Crystal record: Fr2BaSrF6 (Fm-3m)

This crystal was modelled from FrSrF3 (Pm-3m; itself a constructed crystal) by replacing 50% of the Sr by Ba in an ordered pattern.

How was it computed?
We optimised the atoms and lattice with plane-wave r2SCAN in our DFT code, keeping the symmetry. We then ran the hybrid HSE06 (VASP) and PBEsol+SOC (VASP) on the result. For comparison we relaxed it with PBEsol (our DFT code).

Computing times, on virtual CPUs of a shared AMD EPYC server
Method | k-points | One run
r2SCAN (our DFT code) | 6×6×6 | 38 s on 1 CPU
PBEsol (our DFT code) | 6×6×6 | 25 s on 1 CPU
PBEsol+SOC (VASP) | 6×6×6 | not given
LAK (VASP) | 6×6×6 | not given
OFR2 (VASP) | 6×6×6 | not given
HSE06 (VASP) | 3×3×3 | not given
DD-r2SCANH (our DFT code) | 3×3×3 | 54 s on 2 CPUs
HSE06+BSE (VASP) | 4×4×4 | not given
One run is the wall time to compute the 10-atom cell from scratch, at fixed geometry with those k-points, plus any analysis of its bands, orbitals and charges, which differs between methods. One run of DD-r2SCANH (our DFT code) leaves out the run for its permittivity. The time of a method with +BSE in its name includes its semilocal bands and screening, but not the run whose gap it borrows.

What does the calculation predict?
Property | Method and value
Band gap (eV) | r2SCAN gives 6.29, HSE06 gives 7.45, PBEsol gives 5.44, PBEsol+SOC gives 5.30
Formation energy (eV/atom) | r2SCAN gives −3.599, PBEsol gives −3.342
Volume per atom (Å³) | r2SCAN gives 23.91, PBEsol gives 23.41
Harmonic-mean electron mass (m_e) | r2SCAN gives 0.419, PBEsol gives 0.407
Long-wavelength refractive index | r2SCAN gives 1.50, PBEsol gives 1.55

In r2SCAN the gap is nearly direct in this ordered cell; the valence edge is mainly F p; the conduction edge is mainly Fr s. The hybrid DD-r2SCANH in our DFT code disagrees on the band gap, giving 10.46 eV. Excitons were added by the Bethe-Salpeter equation (HSE06+BSE, in VASP), on PBEsol bands moved rigidly to the gap of HSE06. The equation's k-mesh and limited bands can put its refractive index 5% off, or 10% near the absorption edge. HSE06's gap is often 1 to 3 eV too narrow in a wide-gap crystal, and about 1 eV in a thin film, which puts the excitons too low by as much, and an index up to 15% too high. In HSE06+BSE, the mean refractive index at 589 nm is 1.57.

What is known of its stability?
At 0 K, r2SCAN finds it unstable, with imaginary vibration at the zone centre (down to 65i cm⁻¹).

Where are the atoms?
Cubic, Fm-3m (No. 225), with a = 9.853 Å
F 24e (0, 0, 0.258)
Ba 4a (0, 0, 0)
Sr 4b (0, 0, 1/2)
Fr 8c (1/4, 1/4, 1/4)

Ba has 6 F at 2.54 Å; Sr has 6 F at 2.39 Å.